Relaxed point defects in CaZrV2O8 (I-4m2)

Each is one defect in a periodic cell, named by the atoms that it adds and removes. Nearby atoms may have rearranged, and its site needn't be the most stable one. Unless it was free, the lattice is the bulk crystal's, which may come from another functional.

O in place of one V atom (Ca6O49V11Zr6, charge -1), loosely relaxed in r2SCAN:
72
Lattice="7.0099 -7.0099 0 3.505 -3.505 9.2147 -3.505 -10.5149 3.0716" pbc="T T T"
Ca -0.004 -0.017 0.005
O 2.068 -3.498 1.012
V 3.512 -7.008 1.519
Zr -0.017 -3.529 1.524
O 0.061 -8.416 1.982
O 0.056 -5.627 2.007
O 7.001 -8.441 2.067
O 3.505 -15.31 2.653
O 3.518 -12.747 2.691
O 3.549 -8.265 2.673
O 3.506 -5.755 2.684
V 0.082 -7.02 3.021
Ca 3.514 -10.51 3.078
V 7.016 -7.041 3.066
O 5.771 -10.548 3.425
O -1.251 -10.496 3.514
O 1.261 -10.535 3.51
O 1.276 -3.518 3.455
O 1.283 -14.005 3.998
O 5.736 -14.047 3.994
O 1.445 -7.028 4.072
O 5.632 -7 4.097
V 7.024 -10.515 4.596
Zr 3.528 -6.989 4.6
V 0.007 -10.514 4.685
Zr 3.509 -14.019 4.804
O 3.498 -16.244 5.08
O 3.499 -11.791 5.092
O 3.516 -9.079 5.132
O 3.543 -4.882 5.122
O 7.014 -9.244 5.745
O -0.024 -11.771 5.825
O 7.038 -11.756 5.776
O 0.044 -9.253 5.82
Ca 0.037 -14.023 6.146
Ca 6.981 -14.006 6.141
V 3.506 -10.476 6.141
O 2.252 -14.034 6.284
O 4.769 -14.003 6.267
O 2.242 -6.982 6.507
O 4.765 -6.985 6.523
O 9.144 -10.535 7.142
O 4.9 -17.517 7.159
O 2.12 -10.519 7.165
O 4.899 -10.528 7.162
Zr 0.005 -10.507 7.745
Zr 7.007 -10.508 7.663
V 3.49 -7.015 7.668
O 3.517 -14.025 8.06
O 6.978 -15.387 8.211
O 0.033 -12.638 8.226
O 6.973 -12.628 8.208
O 6.946 -8.405 8.156
O 3.475 -8.292 8.808
O 3.48 -5.773 8.846
O 3.508 -15.11 8.9
O 3.489 -12.944 8.906
Ca 3.515 -17.492 9.172
V 0.037 -14.024 9.23
V 6.969 -14.01 9.229
Ca 3.497 -10.557 9.168
V 6.932 -7.012 9.172
O 8.253 -10.499 9.545
O 5.756 -17.504 9.59
O 1.259 -10.51 9.59
O 5.744 -10.528 9.593
O 8.372 -14.019 10.219
O 1.394 -14.046 10.284
O 5.61 -14.019 10.279
V 7.013 -17.52 10.79
Zr 3.503 -14.026 10.903
O 3.452 -16.129 11.207

O in place of one V atom (Ca6O49V11Zr6, charge -3), loosely relaxed in r2SCAN:
72
Lattice="7.0099 -7.0099 0 3.505 -3.505 9.2147 -3.505 -10.5149 3.0716" pbc="T T T"
O 2.104 -3.508 0.983
V 3.555 -7.063 1.549
Zr -0.023 -3.492 1.543
O 0.002 -5.598 2.016
O 0.022 -8.373 2.082
O 6.725 -8.476 2.191
O 5.698 -7.556 2.6
O 3.496 -12.744 2.696
O 3.224 -8.307 2.672
O 3.602 -5.805 2.724
Ca 3.503 -10.532 3.098
V 0.004 -6.974 3.066
Ca 3.516 -3.523 3.057
O -1.226 -10.522 3.426
O 1.262 -10.538 3.386
O 1.254 -3.509 3.4
Ca 3.527 -17.402 3.458
O 5.743 -10.618 3.5
O 5.484 -7.496 4.039
O 1.328 -14.046 4.052
O 5.658 -13.972 4.079
O 1.364 -6.93 4.121
Zr 3.485 -14.098 4.618
V 0.041 -10.524 4.592
V 7.034 -10.528 4.606
Zr 3.464 -7.031 4.601
O 3.607 -15.851 5.086
O 3.526 -11.82 5.141
O 3.419 -9.095 5.14
O 3.514 -4.891 5.127
O 0.124 -11.814 5.688
O 0.157 -9.239 5.699
O 7.064 -11.784 5.761
O 7.032 -9.283 5.771
Ca 0.001 -7.023 6.148
V 3.531 -10.478 6.168
O 4.809 -6.978 6.447
O 2.232 -13.903 6.56
O 4.798 -13.844 6.599
O 2.278 -6.926 6.569
O 5.132 -17.563 7.119
O 9.119 -10.533 7.139
O 2.192 -10.535 7.194
O 4.94 -10.48 7.189
Zr -0.132 -10.524 7.645
V 3.508 -13.957 7.687
Zr 7.036 -10.492 7.678
V 3.588 -6.925 7.67
O 7.03 -15.359 8.177
O 0.012 -12.675 8.214
O 6.981 -12.624 8.205
O 6.996 -8.408 8.162
Ca 3.616 -17.514 8.769
O 3.506 -15.243 8.828
O 3.526 -8.211 8.796
O 3.504 -12.74 8.906
O 3.579 -5.692 8.869
V 0.015 -14.032 9.248
V 7.011 -14.01 9.213
Ca 3.517 -10.483 9.206
V 6.987 -7.011 9.152
O 8.243 -10.593 9.49
O 5.729 -17.479 9.621
O 1.305 -10.46 9.642
O 5.778 -10.431 9.647
O 1.408 -14.045 10.249
O 5.626 -14.04 10.215
O 8.397 -14.004 10.247
V 7.018 -17.494 10.737
Zr 3.488 -14.034 10.75
O 3.485 -16.13 11.233
O 6.993 -18.83 11.77

O in place of one V atom (Ca6O49V11Zr6, charge -5), loosely relaxed in r2SCAN:
72
Lattice="7.0099 -7.0099 0 3.505 -3.505 9.2147 -3.505 -10.5149 3.0716" pbc="T T T"
O 2.173 -3.741 0.902
Ca 7.041 -7.085 1.23
V 3.476 -6.988 1.502
Zr 0.029 -3.538 1.503
O 0.004 -5.741 1.963
O -0.014 -8.451 2.055
O 0.691 -1.975 2.171
O 3.456 -12.718 2.599
O 3.271 -8.244 2.634
O 3.376 -5.705 2.627
O 3.433 -15.312 2.693
V -0.083 -7.056 3.036
Ca 3.548 -10.473 3.059
O 1.27 -10.559 3.346
O 6.061 -7.798 3.29
O 5.799 -10.715 3.415
O -1.26 -10.465 3.481
O 1.367 -3.982 3.655
O 1.327 -13.962 4.056
O 5.57 -13.996 4.067
O 1.267 -6.998 4.086
O 5.216 -6.96 4.122
Zr 3.44 -14.003 4.617
V 7.044 -10.602 4.585
V 0.066 -10.499 4.572
Zr 3.337 -6.904 4.564
O 3.522 -11.752 5.081
O 3.472 -9.026 5.107
O 3.577 -4.835 5.124
O 3.407 -15.675 5.356
O 0.282 -9.181 5.611
O 0.19 -11.756 5.72
O 7.117 -9.304 5.733
O 6.894 -11.786 5.825
Ca -0.035 -13.964 6.098
Ca 7.004 -14.023 6.145
V 3.535 -10.407 6.126
O 2.278 -6.85 6.481
O 4.795 -13.761 6.596
O 2.182 -13.7 6.607
O 4.9 -6.904 6.714
O 5.273 -17.314 6.992
O 9.103 -10.6 7.133
O 4.932 -10.421 7.128
O 2.204 -10.476 7.181
Zr -0.043 -10.512 7.649
Zr 7.06 -10.488 7.632
V 3.491 -13.957 7.659
V 3.541 -6.894 7.691
O 7.157 -8.46 8.137
O 7.116 -15.356 8.171
O -0.062 -12.645 8.218
O 7.027 -12.611 8.208
Ca 3.584 -17.556 8.424
O 3.458 -8.254 8.734
O 3.493 -15.263 8.797
O 3.55 -12.758 8.891
O 3.47 -5.669 8.879
V 7.021 -7.049 9.102
V 7.027 -13.999 9.206
Ca 3.501 -10.501 9.174
V 0.008 -14.004 9.263
O 5.773 -10.478 9.5
O 5.699 -17.543 9.587
O 1.276 -10.565 9.671
O 8.312 -10.551 9.651
O 1.436 -13.981 10.202
O 5.626 -14.041 10.185
O 8.376 -13.938 10.255
Zr 3.469 -14.078 10.722
V 6.958 -17.566 10.752
O 3.456 -16.106 11.265

O in place of one V atom (Ca6O49V11Zr6, charge +2, atomic moments summing to 0.9 μB), loosely relaxed in r2SCAN:
72
Lattice="7.0099 -7.0099 0 3.505 -3.505 9.2147 -3.505 -10.5149 3.0716" pbc="T T T"
O 2.122 -3.465 0.992
V 3.468 -7.004 1.539
Zr -0.059 -3.461 1.535
O -0.018 -8.373 2.032
O 6.955 -8.315 2.045
O -0.069 -5.614 2.077
O 3.501 -12.754 2.561
O 3.454 -8.245 2.725
O 3.518 -5.744 2.695
V 0.012 -13.984 3.095
Ca 3.474 -10.495 3.056
V -0.028 -6.993 3.074
Ca 3.432 -3.518 3.118
O 5.724 -10.474 3.448
O 1.204 -3.447 3.408
O -1.292 -10.473 3.524
O 1.216 -10.506 3.491
O 1.36 -6.992 4.065
O 5.609 -6.982 4.103
O 1.377 -13.967 4.212
O 5.61 -14.048 4.158
Zr 3.493 -14.004 4.284
V 6.98 -10.473 4.61
Zr 3.503 -7.029 4.615
V -0.025 -10.502 4.672
O 3.402 -16.002 5.126
O 3.441 -12.002 5.08
O 3.5 -9.193 5.136
O 3.535 -4.895 5.12
O 6.982 -11.759 5.734
O -0.026 -11.774 5.81
O 0.001 -9.247 5.822
O 6.969 -9.248 5.817
V 3.451 -17.438 6.113
V 3.489 -10.6 6.111
Ca 0.087 -6.976 6.146
Ca 6.967 -6.998 6.113
V 3.496 -3.538 6.179
O 2.273 -7.018 6.485
O 4.758 -7.034 6.543
O 4.365 -13.88 6.58
O 4.848 -17.47 7.109
O 2.113 -10.579 7.132
O 9.091 -10.55 7.146
O 4.895 -14.837 7.161
O 4.854 -10.615 7.151
Zr 0.001 -10.533 7.653
Zr 6.98 -10.522 7.683
V 3.495 -7.018 7.695
O 7.093 -15.411 8.238
O 2.771 -13.885 8.16
O 0.029 -12.668 8.221
O 6.913 -12.659 8.163
O 7.05 -8.355 8.246
O 3.187 -15.025 8.68
O 3.469 -8.256 8.878
O 3.484 -5.76 8.858
O 3.209 -12.878 8.961
V 6.949 -14.015 9.227
Ca 3.501 -10.5 9.176
Ca 10.453 -10.516 9.213
O 5.721 -17.503 9.475
O 1.253 -10.544 9.517
O 5.723 -10.484 9.58
O 8.214 -10.545 9.573
O 5.526 -14.056 10.211
O 8.329 -13.943 10.244
O 1.325 -14.09 10.337
V 6.98 -17.523 10.608
Zr 3.456 -14.008 10.926
O 3.525 -16.127 11.217
O 6.962 -18.775 11.791

O in place of one V atom (Ca6O49V11Zr6, charge -2, atomic moments summing to 0.9 μB), loosely relaxed in r2SCAN:
72
Lattice="7.0099 -7.0099 0 3.505 -3.505 9.2147 -3.505 -10.5149 3.0716" pbc="T T T"
O 2.049 -3.52 1.021
V 3.515 -7.013 1.518
Zr -0.015 -3.538 1.52
O 0.096 -8.408 2.002
O 0.083 -5.614 1.98
O 7.007 -8.45 2.07
O 3.51 -15.327 2.625
O 3.516 -12.742 2.675
O 3.558 -8.27 2.67
O 3.51 -5.76 2.678
V 0.121 -7.002 3.009
Ca 3.514 -10.516 3.074
V 7.022 -7.047 3.066
O 5.767 -10.554 3.418
O -1.256 -10.489 3.52
O 1.26 -10.544 3.518
O 1.276 -3.519 3.465
O 1.263 -14.044 3.934
O -1.246 -7.015 3.941
O 1.473 -7.007 4.089
O 5.635 -7.003 4.094
V 7.017 -10.513 4.593
Zr 3.533 -6.975 4.602
V 0.004 -10.514 4.684
Zr 3.51 -14.014 4.882
O 3.503 -16.261 5.075
O 3.504 -11.767 5.087
O 3.517 -9.065 5.133
O 3.533 -4.882 5.122
O 7.004 -9.23 5.722
O -0.036 -11.768 5.828
O 7.032 -11.748 5.777
O 0.05 -9.254 5.821
Ca 0.049 -14.024 6.119
Ca 6.972 -14.004 6.118
V 3.503 -10.462 6.142
O 2.201 -14.017 6.246
O 4.821 -14.005 6.24
O 2.244 -6.974 6.517
O 4.768 -6.988 6.518
O 9.121 -10.533 7.133
O 4.902 -17.519 7.163
O 2.118 -10.512 7.167
O 4.895 -10.519 7.162
Zr 0.004 -10.505 7.747
Zr 7.002 -10.514 7.656
V 3.495 -7.013 7.667
O 3.51 -14.025 8.13
O 6.916 -8.431 8.123
O 6.986 -15.391 8.212
O 0.021 -12.63 8.229
O 6.982 -12.623 8.21
O 3.475 -8.303 8.786
O 3.485 -5.775 8.848
O 3.505 -15.135 9.016
O 3.485 -12.917 9.02
Ca 3.519 -17.466 9.165
V 0.024 -14.019 9.229
V 6.977 -14.011 9.225
Ca 3.493 -10.583 9.164
Ca 10.507 -10.531 9.219
V 6.901 -7.041 9.151
O 8.254 -10.498 9.545
O 5.756 -17.512 9.587
O 1.258 -10.501 9.584
O 5.744 -10.527 9.596
O 8.389 -14.018 10.209
O 1.349 -14.047 10.306
O 5.651 -14.017 10.301
V 7.013 -17.523 10.789
Zr 3.502 -14.028 10.871
O 3.418 -16.143 11.223

O in place of one V atom (Ca6O49V11Zr6, charge -4, atomic moments summing to 0.9 μB), loosely relaxed in r2SCAN:
72
Lattice="7.0099 -7.0099 0 3.505 -3.505 9.2147 -3.505 -10.5149 3.0716" pbc="T T T"
O 2.179 -3.536 0.98
V 3.556 -7.01 1.59
Zr 0.046 -3.51 1.584
O 7.159 -8.76 2.027
O 0.028 -5.739 2.041
O 0.005 -8.458 2.092
O 3.524 -15.373 2.646
O 5.501 -7 2.628
O 3.509 -12.773 2.678
O 3.315 -8.296 2.682
O 3.3 -5.751 2.727
Ca 3.536 -10.544 3.082
V -0.029 -7.067 3.086
O -1.21 -10.564 3.432
O 1.291 -10.554 3.413
O 5.76 -10.674 3.514
O 1.308 -3.716 3.516
Ca 3.54 -17.493 3.741
O 5.418 -6.99 3.974
O 1.366 -14.087 4.063
O 5.626 -13.985 4.107
O 1.312 -7.028 4.163
Zr 3.496 -14.057 4.636
V 7.039 -10.585 4.631
V 0.055 -10.542 4.598
Zr 3.346 -6.991 4.642
O 3.511 -11.804 5.138
O 3.515 -9.077 5.099
O 3.682 -15.782 5.224
O 3.512 -4.887 5.153
O 0.146 -11.809 5.726
O 7.016 -9.278 5.731
O 0.129 -9.245 5.688
O 7.03 -11.798 5.839
Ca 0.011 -14.02 6.146
Ca 6.992 -14.048 6.174
V 3.55 -10.45 6.155
O 4.807 -6.989 6.384
O 2.256 -6.985 6.529
O 2.229 -13.872 6.578
O 4.806 -13.758 6.631
O 9.103 -10.489 7.124
O 5.142 -17.543 7.166
O 2.208 -10.457 7.178
O 4.937 -10.472 7.185
V 3.597 -6.925 7.624
V 3.513 -13.94 7.697
Zr -0.114 -10.541 7.674
Zr 7.051 -10.502 7.707
O 6.989 -8.407 8.132
O 7.032 -15.386 8.196
O 0.02 -12.683 8.223
O 7.037 -12.64 8.227
O 3.586 -5.554 8.562
Ca 3.612 -17.519 8.82
O 3.545 -15.239 8.831
O 3.584 -8.172 8.807
O 3.513 -12.724 8.904
V 7.03 -7.03 9.149
V 7.031 -14.026 9.229
Ca 3.541 -10.456 9.208
V 0.021 -14.028 9.276
O 8.255 -10.501 9.503
O 5.81 -10.516 9.609
O 5.736 -17.559 9.676
O 1.317 -10.533 9.661
O 1.453 -14.007 10.216
O 5.642 -14.03 10.234
O 8.407 -14.019 10.247
Zr 3.497 -14.055 10.749
V 7.04 -17.575 10.775
O 3.52 -16.144 11.228

Ca in place of one O atom (Ca7O47V12Zr6, charge +2), loosely relaxed in r2SCAN:
72
Lattice="7.0099 -7.0099 0 3.505 -3.505 9.2147 -3.505 -10.5149 3.0716" pbc="T T T"
O 2.196 -3.485 1.06
V 3.359 -6.993 1.533
Zr -0.029 -3.598 1.549
O -0.034 -8.412 1.963
O 7.17 -8.373 2.006
O -0.028 -5.653 2.028
O 3.417 -8.269 2.645
O 3.565 -15.291 2.701
O 3.5 -12.766 2.679
O 3.434 -5.759 2.732
Ca 3.527 -10.501 2.994
V -0.006 -7.059 3.028
O 0.691 -10.557 3.428
O 5.756 -10.461 3.393
O 1.255 -3.552 3.431
Ca -1.292 -11.697 3.942
O 1.44 -14.109 4.032
O 5.632 -14.058 4.047
O 5.612 -7.06 4.035
O 1.356 -7.031 4.066
Zr 3.545 -14.043 4.561
V 7.003 -10.505 4.585
Zr 3.472 -7.027 4.596
O 3.427 -11.9 5.011
O 3.33 -9.112 4.999
O 3.529 -16.175 5.087
V 1.087 -10.431 5.193
O 3.675 -4.894 5.211
O 7.048 -9.249 5.73
O -0.029 -11.729 5.813
O 6.904 -11.748 5.755
O 0.19 -9.191 5.86
V 3.461 -10.532 6.036
Ca 0.02 -6.969 6.11
Ca 6.965 -7.005 6.129
V 3.512 -17.522 6.152
Ca 0.028 -14.035 6.24
O 2.281 -14.032 6.436
O 4.779 -14.024 6.434
O 4.737 -7.135 6.483
O 2.26 -6.88 6.545
O 1.983 -10.699 7.052
O 9.153 -10.59 7.128
O 4.821 -10.365 7.139
O 4.875 -17.476 7.184
V 3.53 -14.028 7.587
Zr 6.869 -10.542 7.633
V 3.536 -6.955 7.677
Zr -0.071 -10.593 7.784
O 6.962 -8.452 8.144
O 6.992 -15.426 8.235
O 6.94 -12.656 8.151
O 0.093 -12.691 8.312
O 3.544 -12.752 8.731
O 3.533 -15.254 8.802
O 3.456 -8.211 8.845
O 3.741 -5.693 8.864
Ca 3.422 -10.482 9.133
V 7.038 -14.017 9.178
Ca 10.172 -10.453 9.215
V 7.062 -7.121 9.186
V 0.117 -14.068 9.343
O 8.074 -10.521 9.521
O 5.704 -17.572 9.64
O 1.208 -10.496 9.569
O 5.613 -10.534 9.593
O 8.432 -13.951 10.182
O 5.682 -14.023 10.267
O 1.455 -14.049 10.54
Zr 3.638 -13.953 10.556
V 6.995 -17.536 10.761
O 3.429 -16.185 11.319

Ca in place of one O atom (Ca7O47V12Zr6, charge +4), loosely relaxed in r2SCAN:
72
Lattice="7.0099 -7.0099 0 3.505 -3.505 9.2147 -3.505 -10.5149 3.0716" pbc="T T T"
O 2.21 -3.463 1.055
V 3.369 -7.021 1.555
Zr -0.024 -3.596 1.56
O -0.042 -8.391 1.952
O 7.172 -8.398 1.977
O -0.027 -5.643 2.054
O 3.574 -15.301 2.692
O 3.444 -8.257 2.742
O 3.411 -5.757 2.724
O 3.488 -12.778 2.75
Ca 3.545 -10.524 2.993
V -0.008 -7.054 3.039
V 7.016 -7.044 3.069
O 0.671 -10.419 3.438
O 5.76 -10.437 3.424
O 1.263 -3.537 3.427
Ca -1.321 -11.709 3.885
O 1.446 -14.133 4.031
O 5.607 -7.055 4.015
O 5.639 -14.066 4.056
O 1.356 -7.049 4.09
Zr 3.555 -14.101 4.572
V 7.024 -10.488 4.597
Zr 3.442 -6.949 4.585
O 2.865 -9.394 5.006
O 3.564 -16.218 5.077
V 1.012 -10.266 5.114
O 3.549 -11.971 5.172
O 3.677 -4.885 5.19
O 0.152 -11.659 5.715
O 7.074 -9.236 5.742
O 6.933 -11.721 5.787
O -0.013 -9.185 5.797
Ca 7.028 -13.928 6.12
Ca 6.942 -6.997 6.129
Ca 0.035 -14.031 6.202
V 3.496 -10.601 6.152
O 2.284 -14.074 6.423
O 4.795 -14.113 6.444
O 4.692 -7.265 6.402
O 2.256 -6.875 6.537
O 2.014 -10.63 7.059
O 9.173 -10.561 7.118
O 4.852 -10.361 7.124
O 4.887 -17.546 7.173
V 3.534 -14.047 7.563
Zr 6.969 -10.532 7.643
V 3.545 -6.984 7.655
Zr -0.118 -10.554 7.862
O 6.968 -8.44 8.143
O 7.018 -15.424 8.204
O 6.96 -12.649 8.175
O 0.093 -12.668 8.268
O 3.566 -12.735 8.692
O 3.519 -15.246 8.801
O 3.438 -8.212 8.844
O 3.786 -5.696 8.793
V 7.047 -14.021 9.182
Ca 3.43 -10.464 9.205
Ca 10.184 -10.466 9.201
V 7.078 -7.109 9.184
V 0.124 -14.04 9.312
O 1.193 -10.479 9.588
O 5.64 -10.545 9.601
O 8.093 -10.531 9.55
O 5.699 -17.553 9.655
O 8.434 -13.958 10.189
O 5.689 -14.035 10.273
O 1.458 -14.02 10.492
Zr 3.632 -13.907 10.472
V 6.989 -17.52 10.795
O 3.456 -16.143 11.346

Ca in place of one O atom (Ca7O47V12Zr6, charge +3, atomic moments summing to 0.9 μB), loosely relaxed in r2SCAN:
72
Lattice="7.0099 -7.0099 0 3.505 -3.505 9.2147 -3.505 -10.5149 3.0716" pbc="T T T"
O 2.193 -3.497 1.049
V 3.365 -7.003 1.542
Zr -0.031 -3.608 1.558
O -0.037 -8.417 1.971
O 7.162 -8.372 2.006
O -0.025 -5.663 2.04
O 3.574 -15.278 2.697
O 3.506 -12.762 2.695
O 3.424 -8.265 2.679
O 3.427 -5.758 2.73
Ca 3.53 -10.504 2.999
V -0.001 -7.069 3.039
V 6.998 -7.008 3.078
O 0.682 -10.564 3.398
O 5.758 -10.467 3.407
O 1.257 -3.551 3.426
Ca -1.326 -11.725 3.907
O 1.438 -14.101 4.026
O 5.592 -7.061 4.036
O 5.637 -14.06 4.052
O 1.365 -7.056 4.082
Zr 3.545 -14.034 4.56
V 7.016 -10.511 4.59
Zr 3.464 -6.978 4.597
O 3.522 -16.169 5.096
O 3.435 -11.857 5.05
V 1 -10.424 5.136
O 3.273 -9.158 5.052
O 3.682 -4.884 5.2
O 7.052 -9.26 5.741
O 6.948 -11.754 5.765
O -0.045 -11.728 5.806
O 0.095 -9.221 5.852
V 3.52 -10.505 6.098
Ca 0.018 -6.977 6.116
Ca 6.956 -7.008 6.129
Ca 0.026 -14.03 6.224
O 2.28 -14.009 6.426
O 4.777 -14.012 6.427
O 4.727 -7.157 6.474
O 2.259 -6.873 6.545
O 2.014 -10.602 6.992
O 9.174 -10.576 7.129
O 4.862 -10.464 7.135
O 4.848 -17.486 7.194
V 3.528 -14.018 7.574
Zr 6.963 -10.556 7.639
V 3.534 -6.96 7.678
Zr -0.122 -10.568 7.797
O 6.986 -8.466 8.145
O 6.987 -15.426 8.224
O 6.963 -12.658 8.16
O 0.104 -12.676 8.304
O 3.542 -12.741 8.724
O 3.529 -15.249 8.786
O 3.452 -8.221 8.837
O 3.737 -5.695 8.858
V 7.043 -14.024 9.181
Ca 3.426 -10.484 9.178
Ca 10.188 -10.438 9.216
V 7.063 -7.128 9.182
V 0.129 -14.053 9.331
O 1.199 -10.488 9.548
O 8.094 -10.539 9.542
O 5.703 -17.565 9.642
O 5.633 -10.523 9.588
O 8.432 -13.972 10.188
O 5.686 -14.026 10.266
O 1.457 -14.044 10.526
Zr 3.636 -13.952 10.516
V 7.002 -17.523 10.762
O 3.418 -16.195 11.311

Ca in place of one V atom (Ca7O48V11Zr6, charge -3), loosely relaxed in r2SCAN:
72
Lattice="7.0099 -7.0099 0 3.505 -3.505 9.2147 -3.505 -10.5149 3.0716" pbc="T T T"
Ca 7.005 -7.005 0.029
O 2.126 -3.561 0.991
V 3.488 -6.993 1.53
Zr -0.031 -3.5 1.516
O 7.037 -8.667 1.766
O -0.048 -8.454 2.026
O -0.035 -5.704 2.074
O 3.483 -8.281 2.637
O 3.458 -5.736 2.676
O 3.587 -12.743 2.787
Ca 3.51 -10.514 3.086
V -0.032 -7.074 3.068
Ca 3.505 -3.506 3.07
O 1.263 -10.532 3.406
O 5.75 -10.57 3.479
O -1.252 -10.53 3.478
O 1.276 -3.573 3.472
O 1.349 -7.057 4.038
O 1.355 -13.979 4.058
O 5.641 -14.043 4.137
O 5.386 -6.959 4.363
Zr 3.514 -14.055 4.588
V 0.034 -10.53 4.603
V 7.024 -10.548 4.61
Zr 3.541 -7.019 4.624
O 3.44 -15.899 4.849
O 3.519 -9.145 5.077
O 3.546 -11.863 5.17
O 3.465 -4.859 5.152
O 0.071 -11.794 5.737
O 0.059 -9.258 5.737
O 7.03 -9.264 5.737
O 7.032 -11.779 5.804
Ca 3.529 -17.544 6.142
V 3.569 -10.484 6.144
Ca 0.001 -7.015 6.125
Ca 7.004 -7.007 6.112
O 2.228 -7.086 6.426
O 2.229 -13.969 6.539
O 4.775 -13.995 6.572
O 4.798 -7.122 6.734
O 2.202 -10.489 7.142
O 4.952 -10.472 7.183
O 9.118 -10.467 7.165
O 5.164 -17.563 7.447
V 3.489 -14.004 7.681
Zr -0.003 -10.483 7.696
Zr 7.025 -10.49 7.681
V 3.42 -7.075 7.672
O 7.019 -15.334 8.17
O 0.055 -12.64 8.223
O 7.01 -12.595 8.212
O 7.035 -8.402 8.173
O 3.365 -5.698 8.605
O 3.483 -15.265 8.841
O 3.494 -12.752 8.846
O 3.406 -8.272 8.918
V 0.004 -14.006 9.24
V 6.98 -13.987 9.214
Ca 3.495 -10.507 9.213
V 6.996 -7.009 9.187
O 1.26 -10.412 9.509
O 5.74 -10.498 9.582
O 8.252 -10.488 9.583
O 5.695 -17.378 9.825
O 5.588 -14.024 10.217
O 1.396 -14.05 10.252
O 8.327 -14.034 10.255
Zr 3.483 -14.032 10.745
V 7.073 -17.439 10.755
O 3.451 -16.124 11.263
O 7.122 -18.819 11.692

Ca in place of one V atom (Ca7O48V11Zr6, charge -2, atomic moments summing to 0.8 μB), loosely relaxed in r2SCAN:
72
Lattice="7.0099 -7.0099 0 3.505 -3.505 9.2147 -3.505 -10.5149 3.0716" pbc="T T T"
O 2.121 -3.573 0.997
V 3.494 -6.994 1.53
Zr -0.028 -3.558 1.523
O 7.033 -8.678 1.758
O -0.058 -8.459 2.029
O -0.043 -5.713 2.068
O 3.489 -8.274 2.649
O 3.464 -5.741 2.688
O 3.57 -12.745 2.778
Ca 3.503 -17.508 3.076
Ca 3.506 -10.509 3.08
V -0.046 -7.084 3.068
Ca 7.035 -7.037 3.073
Ca 3.504 -3.504 3.07
O 1.258 -10.53 3.406
O 5.752 -10.561 3.47
O -1.258 -10.533 3.484
O 1.266 -3.562 3.458
O 1.335 -7.061 4.044
O 1.353 -13.975 4.065
O 5.627 -14.04 4.131
O 5.375 -6.955 4.363
Zr 3.503 -14.018 4.597
V 0.031 -10.528 4.602
V 7.022 -10.543 4.61
Zr 3.483 -7.008 4.614
O 3.444 -15.895 4.861
O 3.513 -9.129 5.083
O 3.453 -4.859 5.146
O 3.551 -11.85 5.163
O 0.055 -9.258 5.743
O 7.03 -9.255 5.73
O 0.064 -11.784 5.751
O 7.031 -11.773 5.801
V 3.577 -10.471 6.141
Ca -0.009 -7.012 6.131
Ca 7.006 -7.006 6.143
O 2.229 -7.063 6.438
O 2.232 -13.971 6.53
O 4.768 -13.996 6.563
O 4.791 -7.095 6.695
O 2.211 -10.481 7.147
O 4.956 -10.463 7.179
O 9.123 -10.463 7.163
O 5.175 -17.553 7.449
V 3.488 -14.01 7.682
Zr 0.053 -10.485 7.688
Zr 7.032 -10.494 7.683
V 3.431 -7.061 7.673
O 7.034 -15.345 8.17
O 0.063 -12.635 8.219
O 7.017 -12.601 8.213
O 7.036 -8.402 8.177
O 3.384 -5.701 8.643
O 3.485 -15.274 8.836
O 3.497 -12.76 8.847
O 3.427 -8.272 8.903
V 0.005 -14.004 9.232
V 6.989 -13.996 9.213
Ca 3.506 -10.518 9.212
V 6.994 -7.014 9.196
O 1.261 -10.428 9.518
O 5.746 -10.501 9.585
O 8.262 -10.491 9.589
O 5.7 -17.394 9.79
O 1.394 -14.054 10.248
O 5.595 -14.032 10.215
O 8.34 -14.049 10.253
Zr 3.487 -14.041 10.742
V 7.064 -17.446 10.754
O 3.448 -16.131 11.267
O 7.097 -18.811 11.719

Zr in place of one O atom (Ca6O47V12Zr7, charge +2), loosely relaxed in r2SCAN:
72
Lattice="7.0099 -7.0099 0 3.505 -3.505 9.2147 -3.505 -10.5149 3.0716" pbc="T T T"
Ca 6.683 -6.783 0.054
O 2.031 -3.667 0.945
V 3.383 -6.971 1.55
Zr -0.034 -3.648 1.599
O 7.287 -8.337 1.873
O -0.145 -8.395 2.007
O -0.011 -5.668 2.061
O 3.625 -15.201 2.75
O 3.496 -8.235 2.685
O 3.456 -12.696 2.786
O 3.436 -5.746 2.767
Ca 3.513 -10.455 3.073
V -0.023 -7.062 3.066
O 1.211 -10.258 3.239
Zr -1.564 -12.167 3.355
O 5.771 -10.491 3.44
O 1.267 -3.525 3.436
O 5.687 -7.122 4.02
O 1.461 -14.205 4.123
O 5.641 -14.026 4.127
O 1.378 -7.113 4.059
V 7.026 -10.536 4.609
Zr 3.502 -7.017 4.577
Zr 3.543 -13.979 4.654
V 0.267 -10.455 4.651
O -0.258 -12.038 5.043
O 3.458 -11.869 5.137
O 3.432 -9.12 5.128
O 3.568 -16.137 5.197
O 3.663 -4.864 5.245
O 6.992 -11.789 5.768
O 7.029 -9.282 5.758
O -0.059 -9.39 5.951
V 3.609 -17.56 6.145
Ca 0 -7.058 6.123
Ca 7 -7.025 6.129
Ca 0.018 -14.03 6.222
V 3.435 -10.501 6.156
O 2.242 -6.968 6.439
O 2.267 -14.007 6.5
O 4.781 -13.976 6.514
O 4.749 -7.098 6.531
O 9.194 -10.489 7.128
O 4.935 -17.604 7.24
O 2.034 -10.584 7.166
O 4.827 -10.498 7.157
Zr 6.927 -10.519 7.626
V 3.453 -7.032 7.626
V 3.516 -14.016 7.652
Zr -0.014 -10.407 7.884
O 7.067 -12.599 8.149
O 6.962 -8.449 8.103
O 7.079 -15.357 8.223
O 0.185 -12.635 8.299
O 3.517 -15.271 8.819
O 3.474 -12.755 8.811
O 3.35 -8.255 8.812
O 3.539 -5.698 8.764
V 7.107 -13.944 9.195
Ca 3.437 -10.505 9.202
V 7.127 -7.157 9.216
V 0.156 -14.019 9.354
O 8.093 -10.475 9.544
O 5.634 -10.533 9.623
O 5.738 -17.486 9.687
O 1.233 -10.349 9.665
O 5.72 -13.983 10.17
O 8.441 -13.926 10.264
Zr 3.674 -13.957 10.615
O 1.442 -14.181 10.668
V 7.006 -17.435 10.841
O 3.571 -16.076 11.319
